Relaxed structures: Zn3Ta on amorphous Al2O3

The learned potential PET-MAD made the oxide and the electrode by melting and quenching. DFT then relaxed the atoms toward forces of 0.1 eV/Å.

A periodic stack of oxide and electrode (Al58O87Ta19Zn57), relaxed in r2SCAN:
221
Lattice="10.5 0 0 0 10.5 0 0 0 27.007" pbc="T T T"
O 7.469 8.214 0.129
Al 2.208 2.241 0.19
Al 9.816 3.159 0.406
O 1.851 5.859 0.516
O 6.811 5.423 0.717
Al 0.189 6.225 0.689
O 1.008 3.127 1.11
O 4.063 4.559 1.149
O 8.908 1.756 1.296
O 6.147 2.812 1.299
O 9.745 4.829 1.326
O 2.705 9.394 1.39
O 6.506 10.47 1.529
Al 9.857 0.232 1.558
Al 4.76 9.961 1.604
Al 7.224 1.527 1.847
O 3.185 1.974 1.768
Al 7.191 8.796 1.806
Al 2.746 5.444 1.925
O 0.266 7.567 1.941
Al 4.575 3.1 2.086
O 5.4 8.355 2.098
O 0.838 0.847 2.195
Al 1.823 8.24 2.429
O 8.878 9.447 2.371
Al 6.905 5.701 2.463
O 7.728 7.268 2.657
Al 1.377 2.723 2.835
O 3.022 7.011 2.76
Al 2.423 0.366 2.918
Al 9.49 4.526 3.055
Al 9.378 7.73 3.14
O 7.757 4.324 3.215
O 4.212 0.035 3.262
O 2.183 4.438 3.298
Al 4.641 7.407 3.406
O 5.463 5.864 3.458
O 7.238 1.629 3.576
O 5.184 3.274 3.735
O 10.352 3.163 3.762
O 9.723 6.037 3.798
O 1.6 9.389 3.752
O 2.124 1.681 4.107
Al 7.008 3.251 4.441
O 9.821 8.199 4.836
O 9.679 0.506 4.875
Al 4.789 4.593 4.879
O 4.687 8.42 4.88
Al 7.906 0.822 4.987
Al 0.325 9.632 4.994
Al 4.787 10.211 4.959
Al 2.248 4.992 5.104
Al 10.079 2.254 5.308
O 3.722 6.018 5.276
Al 9.932 6.473 5.502
O 6.472 10.467 5.545
O 8.316 2.502 5.583
Al 2.606 2.039 5.745
O 3.327 3.646 5.65
O 6.332 4.37 5.718
O 0.956 5.777 5.837
O 3.541 0.474 6.097
Al 4.357 7.33 6.284
O 0.964 2.383 6.387
O 8.676 5.886 6.548
O 1.038 9.745 6.548
Al 7.028 5.427 7.027
O 5.793 6.729 7.056
O 3.332 8.28 7.305
Al 2.607 9.904 7.348
Zn 7.203 9.759 7.384
Zn 10.17 9.32 7.967
Zn 0.883 3.264 8.318
Zn 9.642 5.205 8.333
Zn 6.045 7.684 8.823
Zn 2.315 7.66 8.972
Zn 7.714 1.442 9.127
Zn 7.114 4.181 9.332
Zn 5.304 2.525 9.523
Zn 10.152 0.94 9.553
Zn 3.231 3.799 9.557
Ta 8.195 9.24 9.649
Zn 1.397 5.422 9.699
Zn 10.266 7.413 9.71
Zn 1.648 9.973 9.799
Zn 3.347 1.168 9.917
Zn 9.343 3.232 9.884
Zn 8.012 6.415 10.001
Zn 5.922 0.07 10.11
Zn 4.059 6.637 10.507
Zn 3.869 9.192 10.668
Zn 1.203 2.616 10.817
Zn 5.166 4.548 11.109
Zn 10.288 9.599 11.332
Ta 6.282 8.002 11.422
Ta 1.678 7.538 11.62
Ta 7.054 2.41 11.683
Ta 10.06 4.998 11.833
Zn 3.655 2.667 12.016
Zn 7.266 5.276 12.13
Zn 7.769 10.22 12.186
Ta 2.495 5.038 12.316
Ta 8.846 7.51 12.406
Ta 2.116 0.387 12.607
Ta 5.068 0.489 12.695
Zn 3.806 8.615 13.075
Zn 9.728 1.032 13.188
Ta 4.953 6.28 13.446
Ta 0.917 3.109 13.493
Zn 8.529 3.535 13.589
Zn 0.452 8.89 13.591
Ta 5.675 3.649 13.798
Zn 0.621 6.299 13.817
Zn 6.386 8.838 13.988
Ta 6.955 1.222 14.426
Ta 7.58 6.274 14.644
Zn 8.722 9.537 14.56
Ta 3.291 2.072 14.656
Zn 2.99 5.001 14.999
Ta 1.258 0.253 15.258
Zn 9.916 4.756 15.311
Ta 2.329 7.891 15.323
Ta 4.215 10.134 15.297
Zn 9.51 1.959 15.593
Ta 10.068 7.65 15.871
Zn 7.511 3.673 15.973
Zn 1.298 3.183 16.14
Zn 5.223 7.697 16.069
Zn 5.51 5.283 16.195
Zn 5.409 1.91 16.676
Zn 7.545 7.922 16.892
Zn 6.412 10.07 16.889
Zn 9.048 10.035 16.998
Zn 3.802 3.693 17.072
Zn 1.1 5.741 17.093
Zn 2.956 1.094 17.339
Zn 8.681 5.653 17.405
Zn 7.83 1.648 17.485
Zn 3.466 6.217 17.455
Zn 1.095 9.248 17.483
Zn 3.657 8.95 17.716
Zn 0.31 1.179 17.81
Zn 9.611 3.469 17.89
Zn 6.328 3.966 18.266
Zn 1.611 3.186 18.465
Zn 9.753 7.785 18.485
O 3.749 8.461 19.721
Al 2.702 5.582 19.88
O 2.393 3.825 20.088
O 6.856 4.713 20.138
Al 8.647 4.225 20.271
O 6.811 9.901 20.34
O 9.434 8.105 20.427
Al 5.298 8.917 20.366
O 6.343 7.441 20.523
O 1.633 6.846 20.749
O 8.036 2.435 20.779
Al 7.792 8.459 20.892
O 10.281 3.522 20.962
Al 5.823 5.804 21.027
Al 7.098 0.981 21.177
O 4.012 5.771 21.226
O 0.553 1.25 21.266
Al 1.52 2.94 21.331
Al 10.467 7.049 21.431
Al 3.01 8.06 21.397
O 9.378 5.634 21.561
Al 9.502 1.931 21.708
O 4.557 9.132 21.948
O 5.59 1.178 22.03
O 8.546 0.4 22.146
O 1.894 9.27 22.081
O 2.654 1.79 22.249
Al 1.504 0.421 22.438
O 1.641 4.408 22.565
Al 10.331 4.487 22.625
O 7.667 8.378 22.657
Al 4.272 2.005 22.8
O 6.224 5.758 22.821
Al 3.158 5.268 22.966
O 4.53 3.713 23.115
O 2.908 7.223 23.13
O 9.904 2.811 23.224
O 0.152 7.401 23.241
Al 5.191 9.924 23.394
Al 6.637 7.305 23.615
Al 8.382 9.875 23.626
Al 1.513 8.525 23.704
Al 6.067 4.261 23.84
O 7.412 3.098 23.938
O 0.834 10.347 24.024
O 6.729 10.416 24.086
O 4.248 0.801 24.201
O 5.246 8.221 24.228
O 9.725 5.073 24.259
Al 9.425 6.811 24.582
Al 7.271 1.475 24.704
O 9.06 8.672 24.728
O 8.891 0.81 24.809
Al 9.222 3.393 24.753
O 3.345 5.502 24.76
Al 3.809 7.287 24.87
O 7.516 6.608 24.98
O 2.521 8.545 25.327
Al 0.092 0.722 25.479
O 5.705 4.468 25.582
Al 4.565 1.434 25.843
O 0.017 2.525 25.848
O 6.226 1.932 26.001
O 3.536 2.881 26.197
Al 4.066 4.867 26.272
O 9.938 7.042 26.347
O 1.773 0.721 26.378
O 8.396 3.598 26.367
O 4.755 6.746 26.369
Al 6.546 6.731 26.519
Al 9.068 8.623 26.452
Al 2.701 9.761 26.624
Al 6.714 3.703 26.83
O 9.998 10.049 26.917
O 4.322 10.493 26.893

A periodic stack of oxide and electrode (Al58O87Ta19Zn57), relaxed in r2SCAN:
221
Lattice="10.5 0 0 0 10.5 0 0 0 27.6332" pbc="T T T"
O 6.305 3.455 0.228
Al 2.968 6.046 0.213
O 9.102 4.749 0.388
O 6.349 5.937 0.447
Al 0.498 0.636 0.45
O 3.597 4.279 0.49
O 4.146 1.452 0.633
Al 5.919 1.776 0.554
Al 3.68 10.213 0.822
O 1.854 9.971 0.856
Al 2.963 2.729 0.962
Al 7.413 4.651 1.03
O 1.248 6.097 1.041
Al 5.805 7.592 1.103
Al 1.245 8.011 1.117
O 9.919 8.222 1.327
O 4.14 6.827 1.506
Al 10.241 5.413 1.609
O 5.078 9.483 1.644
O 10.363 1.297 1.943
O 6.336 1.392 2.214
O 6.801 7.755 2.539
O 8.274 9.836 2.526
O 9.008 6.223 2.618
O 2.486 2.525 2.669
O 7.491 4.075 2.67
O 0.372 4.234 2.746
O 2.072 7.971 2.748
Al 6.481 10.124 2.681
Al 8.662 8.036 2.827
Al 0.705 2.528 2.929
Al 3.446 6.762 3.173
Al 9.411 0.525 3.382
Al 6.749 2.674 3.514
O 2.867 5.161 3.697
Al 8.219 5.168 3.945
O 8.072 1.574 4.019
O 5.074 3.081 4.152
Al 3.24 3.332 4.173
Al 1.31 8.541 4.222
O 10.399 9.598 4.209
O 0.081 1.696 4.314
Al 6.372 7.719 4.306
O 6.183 9.593 4.343
Al 1.051 5.138 4.356
O 4.451 7.508 4.513
O 6.659 5.956 4.643
O 8.291 7.849 4.581
O 9.771 5.102 4.859
O 1.247 6.909 4.992
O 1.631 3.59 5.127
O 7.517 3.664 5.225
O 2.401 9.4 5.289
O 3.495 1.902 5.646
Al 8.183 1.951 5.813
Al 0.624 2.294 5.876
Al 3.699 8.354 5.931
Al 5.107 2.601 5.967
Al 6.273 10.117 6.046
Al 6.66 4.977 6.13
Al 10.251 10.013 6.052
O 8.74 0.298 6.206
O 6.402 1.406 6.178
Al 8.458 7.632 6.323
Al 2.912 0.394 6.428
O 1.065 0.685 6.531
O 4.516 9.837 6.482
O 9.62 2.942 6.579
Al 9.559 4.729 6.582
O 10.149 8.293 6.693
O 6.959 8.546 6.678
O 5.325 4.121 6.803
O 8.151 5.86 6.827
Al 1.069 7.098 6.84
O 0.541 5.453 7.193
O 2.765 7.557 7.241
Zn 1.899 4.696 8.576
Zn 6.514 8.541 8.605
Zn 2.63 2.321 9.008
Zn 3.752 0.103 9.291
Zn 4.489 4.689 9.328
Ta 3.258 7.355 9.429
Zn 6.373 0.592 9.498
Zn 6.98 2.985 9.587
Zn 1.081 0.39 9.721
Zn 6.115 6.418 9.839
Zn 0.322 6.071 9.855
Zn 8.886 1.417 10.003
Zn 8.496 7.213 10.083
Zn 8.496 4.757 10.172
Zn 0.178 8.548 10.326
Zn 0.189 3.027 10.36
Zn 4.71 2.384 10.508
Zn 8.19 9.658 10.596
Ta 5.3 8.954 10.782
Ta 2.453 4.227 11.115
Ta 2.635 9.208 11.439
Zn 2.501 1.496 11.528
Zn 1.712 6.779 11.717
Ta 6.191 4.439 11.795
Ta 4.227 6.373 11.927
Zn 6.76 1.649 12.024
Ta 0.003 0.26 12.203
Zn 8.67 3.137 12.248
Zn 6.803 7.154 12.282
Ta 10.081 5.383 12.384
Zn 9.029 8.132 12.446
Zn 4.692 0.55 12.598
Ta 0.79 2.885 13.09
Ta 3.997 3.258 13.133
Zn 7.219 9.855 13.126
Zn 0.696 8.293 13.41
Zn 4.964 8.688 13.373
Zn 7.84 5.647 13.894
Ta 2.47 0.054 13.966
Zn 8.643 1.421 14.03
Ta 1.978 5.21 14.018
Zn 2.932 7.725 14.057
Ta 5.169 5.949 14.445
Ta 6.585 3.253 14.475
Zn 9.187 9.353 14.754
Zn 9.544 4.09 14.854
Zn 0.268 0.861 15.128
Zn 7.031 7.906 15.056
Zn 10.146 6.571 15.226
Zn 4.568 1.409 15.252
Zn 2.163 2.656 15.358
Zn 6.986 0.651 15.831
Zn 4.199 3.979 15.841
Ta 4.362 9.097 15.967
Ta 1.239 8.692 16.126
Ta 7.016 5.18 16.445
Ta 3.002 6.51 16.47
Zn 1.031 4.594 16.654
Ta 2.463 0.389 16.836
Zn 8.629 2.648 16.752
Zn 9.345 0.123 17.109
Zn 9.154 8.002 17.123
Zn 6.154 2.735 17.216
Zn 5.43 7.197 17.374
Zn 6.991 9.197 17.405
Zn 0.439 2.192 17.631
Zn 5.075 0.48 17.779
Zn 9.339 4.943 17.839
Zn 2.983 2.814 17.961
Zn 4.836 4.846 18.135
Zn 0.819 6.962 18.211
Zn 3.253 8.577 18.32
Zn 0.711 9.608 18.567
Zn 7.482 6.645 18.656
Zn 2.431 5.186 18.806
Zn 5.134 2.454 19.366
O 3.656 8.496 20.314
O 0.107 2.413 20.58
O 6.66 7.102 20.625
O 0.956 9.99 20.555
Al 0.688 6.582 20.696
O 1.661 5.043 20.971
Al 4.964 7.527 21.023
Al 10.434 0.817 21.161
O 5.866 2.851 21.201
O 4.495 5.741 21.34
Al 2.295 9.12 21.255
O 9.549 7.087 21.426
O 9.008 10.332 21.517
Al 0.78 3.548 21.671
Al 5.716 4.502 21.798
Al 7.827 6.692 21.857
O 1.721 7.544 21.931
Al 3.108 4.799 22.089
Al 9.413 8.759 22.136
O 2.39 3.147 22.393
O 5.125 8.661 22.447
O 6.887 0.367 22.587
Al 5.979 1.853 22.691
O 7.12 5.242 22.66
O 10.387 4.461 22.835
O 2.503 10.074 22.773
O 7.896 8.128 22.939
O 10.382 1.211 22.999
Al 8.535 0.96 23.193
O 4.668 3.917 23.167
Al 6.627 9.276 23.252
O 4.495 1.125 23.431
O 10.491 9.092 23.467
O 7.415 2.601 23.574
O 2.994 5.69 23.644
Al 2.128 7.192 23.62
Al 4.118 9.709 23.572
Al 3.258 2.36 23.719
Al 1.049 0.091 23.874
Al 7.309 4.269 24.232
Al 10.438 5.14 24.371
O 0.651 6.774 24.536
O 3.201 8.334 24.483
O 1.912 1.481 24.648
O 8.44 0.123 24.74
O 5.667 9.496 24.719
Al 4.176 4.867 24.764
O 8.768 4.867 25.057
Al 10.403 8.346 25.069
O 3.293 3.379 25.252
O 5.924 4.595 25.351
O 1.155 9.597 25.549
O 0.586 4.116 25.754
Al 1.742 2.768 25.851
Al 2.682 8.846 26.085
O 9.272 7.875 26.215
Al 8.375 0.857 26.292
O 4.009 5.853 26.33
Al 5.882 9.667 26.437
Al 9.437 3.996 26.463
O 8.984 2.399 26.551
O 4.106 9.647 26.81
O 6.644 0.724 26.936
Al 5.29 4.805 27.108
O 2.266 7.683 27.289
O 9.477 10.415 27.378
O 1.566 2.111 27.529
O 6.895 8.598 27.506
Al 8.805 8.744 27.593

A periodic stack of oxide and electrode (Al58O87Ta19Zn57), relaxed in r2SCAN:
221
Lattice="10.5 0 0 0 10.5 0 0 0 27.8935" pbc="T T T"
O 4.753 2.346 0.098
O 4.116 5.283 0.105
O 10.313 7.37 0.145
O 5.957 10.276 0.229
O 6.92 4.056 0.334
Al 5.899 8.567 0.399
O 0.554 1.613 0.622
Al 5.244 4.008 0.632
Al 0.802 3.367 0.722
O 7.595 8.082 0.82
Al 5.817 1.219 1.097
Al 2.595 5.269 1.054
O 0.583 9.553 1.173
Al 8.065 3.439 1.444
O 4.533 8.146 1.36
O 9.821 3.923 1.525
O 7.528 1.704 1.678
O 2.349 3.598 1.669
O 1.683 6.512 1.916
Al 0.379 7.849 1.884
Al 0.889 0.549 2.054
O 4.969 3.978 2.43
O 9.335 6.907 2.474
O 4.853 1.349 2.588
Al 7.736 7.661 2.636
O 2.441 0.94 2.729
Al 3.446 2.687 2.771
O 6.23 6.68 2.827
Al 8.216 0.601 2.908
O 7.896 4.471 2.903
Al 9.558 5.179 2.88
Al 4.66 7.57 2.973
O 9.996 0.712 3.108
O 7.651 9.41 3.165
Al 6.223 4.948 3.342
Al 3.882 0.165 3.472
O 3.634 6.302 3.659
O 0.9 8.118 3.68
Al 1.797 6.495 3.765
O 0.382 5.308 4.021
O 4.443 9.066 3.957
O 2.801 3.144 4.393
O 8.018 1.22 4.521
O 7.769 7.412 4.832
Al 9.949 0.788 4.94
Al 7.705 9.136 4.996
O 3.879 0.837 5.078
O 6.383 4.886 5.053
Al 0.318 8.73 5.287
O 9.303 9.678 5.389
O 1.105 10.359 5.402
O 10.418 2.367 5.488
O 2.048 6.334 5.536
Al 3.779 6.059 5.558
Al 3.968 2.613 5.729
Al 1.499 3.111 5.705
Al 4.8 9.034 5.836
Al 6.988 1.341 5.935
Al 0.297 5.761 5.894
Al 7.578 5.981 5.859
O 4.89 7.317 5.943
O 6.41 10.006 5.877
O 9.065 5.017 6.006
O 5.677 2.483 6.087
Al 2.57 0.343 6.239
O 4.096 4.438 6.227
O 10.427 7.433 6.383
O 2.534 2.061 6.737
O 0.79 4.297 6.748
Al 9.547 3.421 6.809
Al 5.813 4.234 6.768
O 8.146 2.223 6.943
O 3.477 9.525 6.891
O 6.784 5.624 7.375
Zn 0.173 7.855 8.375
Zn 2.515 8.881 8.662
Zn 7.689 1.968 8.863
Zn 5.837 5.892 9.052
Zn 0.297 10.461 9.202
Zn 2.166 1.741 9.293
Zn 5.219 3.423 9.316
Zn 10.153 2.577 9.428
Zn 4.393 0.461 9.663
Zn 8.863 8.874 9.707
Zn 1.782 4.106 9.864
Zn 6.597 9.823 9.981
Zn 9.249 6.508 10.236
Zn 1.537 6.83 10.21
Zn 4.51 8.259 10.247
Zn 7.883 4.087 10.262
Zn 3.945 5.657 10.633
Zn 6.915 7.456 10.624
Zn 2.391 10.139 10.835
Ta 8.837 0.692 10.974
Ta 6.245 1.694 11.119
Zn 10.16 4.405 11.244
Ta 3.607 2.709 11.516
Zn 0.841 1.925 11.644
Zn 0.264 9.14 11.643
Zn 5.837 4.347 11.755
Zn 2.111 5.051 12.192
Zn 4.466 10.39 12.383
Ta 2.667 7.825 12.475
Zn 0.081 6.705 12.618
Zn 8.101 3.154 12.694
Ta 7.866 5.895 12.678
Zn 5.515 7.943 12.664
Ta 8.354 8.687 12.929
Zn 10.112 0.493 13.335
Zn 2.2 0.059 13.418
Zn 7.638 0.906 13.416
Ta 5.223 2.428 13.7
Ta 4.493 5.548 13.753
Ta 2.259 2.913 13.916
Zn 10.178 4.282 13.897
Zn 5.953 10.02 14.356
Ta 0.503 8.63 14.512
Ta 1.888 5.782 14.775
Ta 3.708 8.262 14.805
Zn 9.31 6.462 14.874
Ta 6.832 4.508 14.96
Ta 6.797 7.5 15.041
Zn 9.154 2.31 15.066
Zn 3.772 0.826 15.424
Zn 0.865 0.808 15.452
Ta 8.632 9.945 15.508
Ta 6.629 1.695 16.018
Ta 4.069 3.602 15.952
Ta 1.156 3.41 16.356
Ta 4.832 6.404 16.483
Zn 5.354 9.548 16.731
Zn 1.641 7.572 16.835
Zn 9.277 7.798 17.021
Zn 8.57 3.614 17.162
Zn 10.336 5.583 17.241
Zn 2.872 9.666 17.25
Zn 7.673 5.891 17.267
Zn 9.628 1.366 17.402
Zn 0.368 9.656 17.391
Zn 2.543 5.402 17.538
Zn 6.046 3.961 17.672
Zn 4.572 1.405 17.858
Zn 1.79 1.192 17.972
Zn 6.797 8.02 17.975
Zn 8.458 9.886 18.382
Zn 3.027 3.21 18.456
Zn 3.68 7.482 18.623
Zn 7.369 1.774 18.663
Zn 0.109 3.312 18.813
Zn 6.13 10.19 19.036
O 3.406 7.659 20.636
O 9.207 3.028 20.888
O 5.323 10.164 20.897
O 1.838 4.936 20.96
Al 2.152 6.58 21.224
O 0.535 7.484 21.277
O 6.214 2.801 21.486
Al 7.803 3.767 21.479
O 7.908 5.628 21.538
Al 4.111 9.053 21.476
Al 6.314 0.926 21.648
O 1.075 2.141 21.578
O 2.56 10.006 21.583
Al 9.259 6.875 21.818
Al 0.979 9.171 21.795
O 10.271 10.419 21.759
Al 9.836 1.734 21.905
O 3.441 2.622 21.993
Al 1.895 3.631 22.015
O 8.355 8.283 22.112
O 8.013 0.868 22.153
Al 2.399 1.143 22.199
Al 4.887 3.509 22.414
O 5.032 5.299 22.502
Al 8.776 9.85 22.582
Al 6.769 5.594 22.947
O 2.533 6.608 23.035
O 4.601 8.473 23.1
O 5.539 0.641 23.3
O 7.521 3.987 23.338
O 9.889 6.311 23.401
O 0.963 8.775 23.544
Al 4.297 6.707 23.609
O 9.958 2.411 23.656
O 1.899 3.771 23.839
Al 1.015 7.048 23.835
O 1.794 0.856 23.858
O 4.855 3.247 24.231
O 6.247 6.682 24.187
O 9.271 10.069 24.284
Al 8.564 3.093 24.517
Al 4.985 9.728 24.498
Al 5.761 1.771 24.644
Al 0.561 10.17 24.65
Al 1.08 2.307 24.701
Al 3.335 3.982 24.925
Al 9.456 5.952 25.128
O 7.495 1.724 25.181
O 3.86 5.7 25.193
O 6.726 9.389 25.165
O 0.648 6.445 25.461
Al 6.81 7.648 25.504
O 3.923 8.68 25.521
Al 8.133 0.012 25.557
O 4.712 0.776 25.616
O 9.123 4.343 25.564
O 0.284 1.181 25.844
O 2.659 2.752 26.012
O 8.467 7.246 25.974
O 0.989 9.274 26.148
Al 4.149 6.619 26.727
Al 2.667 9.069 26.654
Al 3.636 1.474 26.824
O 5.744 7.381 26.893
O 9.029 9.952 27.024
Al 1.032 6.533 27.135
Al 0.476 0.144 27.324
O 2.6 7.344 27.266
O 2.632 0.167 27.415
Al 8.887 8.223 27.49
O 1.305 4.878 27.718

A periodic stack of oxide and electrode (Al58O87Ta19Zn57), relaxed in r2SCAN:
221
Lattice="10.5 0 0 0 10.5 0 0 0 28.5902" pbc="T T T"
Al 3.467 1.561 0.134
O 4.355 3.082 0.096
Al 8.933 5.683 0.439
Al 1.795 5.854 0.425
O 5.337 7.853 0.405
O 4.822 0.265 0.459
Al 4.121 9.144 0.592
Al 9.519 9.927 0.608
Al 5.958 3.489 0.704
O 8.475 3.928 0.678
Al 6.545 0.323 0.807
O 6.911 2.023 0.931
O 7.638 6.644 0.9
O 9.59 1.116 0.986
O 0.1 5.532 0.986
O 2.103 7.469 1.103
O 0.881 9.789 1.166
Al 0.979 1.204 1.492
Al 8.66 2.441 1.715
O 5.502 4.963 1.654
Al 6.107 6.722 1.686
O 9.27 8.769 1.907
O 2.802 1.689 1.96
O 2.276 4.907 2.027
O 3.737 9.287 2.33
O 0.083 2.867 2.357
O 6.601 10.024 2.438
Al 0.556 4.592 2.48
Al 3.954 5.069 2.614
Al 2.777 7.827 2.707
O 4.179 6.765 2.924
Al 7.899 8.86 2.984
Al 0.151 9.367 3.021
O 0.651 0.557 3.248
O 6.796 7.48 3.204
O 7.959 2.238 3.293
Al 5.004 10.019 3.351
Al 3.401 2.304 3.508
O 1.345 8.169 3.699
O 4.893 1.258 3.773
O 4.216 3.888 3.881
O 10.239 4.923 3.933
Al 0.316 2.086 4.009
O 9.117 9.464 4.162
Al 6.626 1.796 4.299
O 1.907 2.795 4.462
Al 5.957 7.494 4.769
O 5.105 9.02 4.763
O 2.045 5.945 5.332
O 7.134 0.47 5.351
O 9.826 1.642 5.408
O 6.307 3.078 5.448
Al 8.84 0.131 5.451
O 5.53 5.978 5.516
Al 1.283 7.53 5.453
Al 4.981 4.287 5.637
Al 9.859 5.283 5.575
Al 2.012 4.238 5.675
O 10.105 7.015 5.881
O 7.316 7.713 5.96
O 8.22 5.037 6.181
O 0.383 3.991 6.445
O 1.539 8.962 6.38
O 3.513 3.766 6.481
Zn 5.761 9.995 6.498
Al 7.422 3.559 6.755
Al 8.901 7.969 6.814
O 9.409 9.7 6.841
Al 6.858 6.158 6.911
Al 10.189 2.423 7.013
O 6.095 4.515 7.444
Al 0.653 9.944 7.499
O 0.778 1.242 7.696
O 8.562 2.632 7.669
Zn 3.681 2.851 8.196
Zn 5.05 9.64 8.692
Zn 8.427 7.051 9.066
Zn 5.586 4.635 9.322
Zn 5.915 7.267 9.343
Zn 1.454 1.432 9.645
Zn 1.151 8.745 9.641
Zn 5.347 1.499 9.72
Zn 8.142 2.738 9.822
Zn 3.631 7.843 9.921
Zn 9.512 4.946 10.042
Zn 9.432 9.746 10.067
Zn 3.412 3.243 10.54
Zn 3.024 10.303 10.561
Zn 2.135 5.615 10.95
Zn 7.511 8.519 10.932
Zn 0.797 3.569 11.064
Zn 5.396 9.763 11.122
Zn 9.901 1.466 11.16
Zn 4.583 5.709 11.215
Zn 7.31 5.895 11.181
Zn 7.487 0.791 11.408
Zn 6.123 3.422 11.352
Ta 9.96 7.16 11.487
Zn 2.04 7.902 11.707
Zn 0.589 9.881 12.19
Zn 4.65 1.446 12.3
Ta 8.761 3.802 12.436
Ta 1.954 1.607 12.524
Zn 5.737 7.656 12.491
Zn 8.772 9.232 12.935
Ta 3.416 3.893 13.155
Ta 3.323 9.67 13.246
Ta 0.518 5.286 13.316
Zn 6.549 2.38 13.642
Ta 6.073 5.143 13.586
Ta 3.426 6.643 13.627
Ta 8.364 6.696 13.663
Ta 6.274 10.107 13.74
Ta 9.124 1.232 13.87
Ta 0.666 7.874 14.087
Ta 0.951 2.937 14.749
Ta 1.195 0.175 14.954
Ta 4.004 1.12 14.954
Zn 6.015 7.679 14.99
Ta 8.557 3.681 15.094
Zn 9.026 9.37 15.436
Zn 1.864 5.893 15.747
Ta 3.317 8.463 15.661
Zn 5.707 3.542 15.773
Zn 7.027 1.248 15.892
Zn 4.512 5.834 15.879
Zn 9.721 6.303 16.033
Zn 3.192 3.751 16.139
Zn 7.204 5.772 16.162
Ta 9.697 1.674 16.547
Zn 5.656 9.781 16.622
Zn 0.755 8.324 16.664
Zn 0.345 4.215 17.06
Zn 1.834 1.966 17.311
Zn 7.402 7.945 17.361
Zn 3.214 10.431 17.432
Zn 4.705 2.057 17.574
Zn 7.417 3.041 17.7
Zn 4.985 7.58 17.774
Zn 8.177 10.318 17.795
Zn 0.484 10.356 18.038
Zn 3.197 5.753 18.116
Zn 5.73 4.877 18.203
Zn 0.753 6.28 18.441
Zn 9.577 8.105 18.412
Zn 2.508 8.171 18.406
Ta 8.641 5.379 18.59
Zn 9.745 2.941 18.886
Zn 3.715 3.566 19.332
O 8.398 5.742 20.484
Al 9.496 7.114 21.01
Al 9.531 4.37 21.065
O 0.199 8.357 21.169
O 3.271 3.808 21.33
O 0.046 2.893 21.533
O 0.046 5.691 21.753
Al 1.845 2.84 22.009
O 8.164 7.921 22.006
O 8.402 0.648 22.134
O 5.992 5.89 22.08
O 2.044 1.148 22.159
Al 4.425 4.929 22.206
O 8.256 3.728 22.273
Al 9.163 2.139 22.442
O 3.214 6.151 22.726
Al 0.902 8.722 22.658
Al 8.499 9.549 22.742
Al 1.458 5.675 22.808
Al 6.989 4.715 22.999
Al 6.723 7.352 23.029
O 2.562 9.201 22.985
Al 2.992 0.479 23.414
O 5.452 3.846 23.353
O 1.594 3.996 23.406
O 10.136 9.567 23.557
O 1.167 7.191 23.729
Al 3.3 7.709 23.73
O 5.094 7.868 23.687
O 7.181 9.137 23.897
O 3.393 2.16 24.116
O 9.435 2.213 24.202
O 7.514 6.044 24.177
O 4.202 10.313 24.554
Al 5.038 2.641 24.651
Al 5.619 9.284 24.652
Al 2.553 3.694 24.946
O 6.515 1.798 25.05
O 10.015 5.217 25.128
Al 8.187 1.528 25.339
Al 10.136 3.452 25.3
Al 10.305 9.552 25.297
O 2.218 5.471 25.405
Al 0.733 6.552 25.457
O 3.047 8.007 25.509
O 9.843 7.773 25.552
Al 8.567 6.417 25.652
O 4.166 3.703 25.816
O 1.289 10.371 25.79
O 1.215 2.846 25.86
O 8.789 10.402 25.853
Al 3.517 9.734 26.239
O 5.309 9.104 26.427
O 8.834 2.811 26.461
Al 3.06 6.527 26.593
O 7.479 7.66 26.593
Al 1.714 1.347 26.691
O 4.86 6.246 26.736
O 3.429 0.974 26.901
Al 8.397 9.091 27.031
O 8.732 5.489 27.247
Al 5.828 7.6 27.24
O 1.323 6.977 27.315
Al 4.545 4.453 27.352
Al 8.028 3.903 27.519
O 6.322 4.113 27.655
O 10.066 9.03 27.764
O 2.923 9.119 27.897
O 3.05 5.266 27.974
O 1.593 1.618 28.427
Al 1.285 8.543 28.401
O 7.753 9.934 28.46
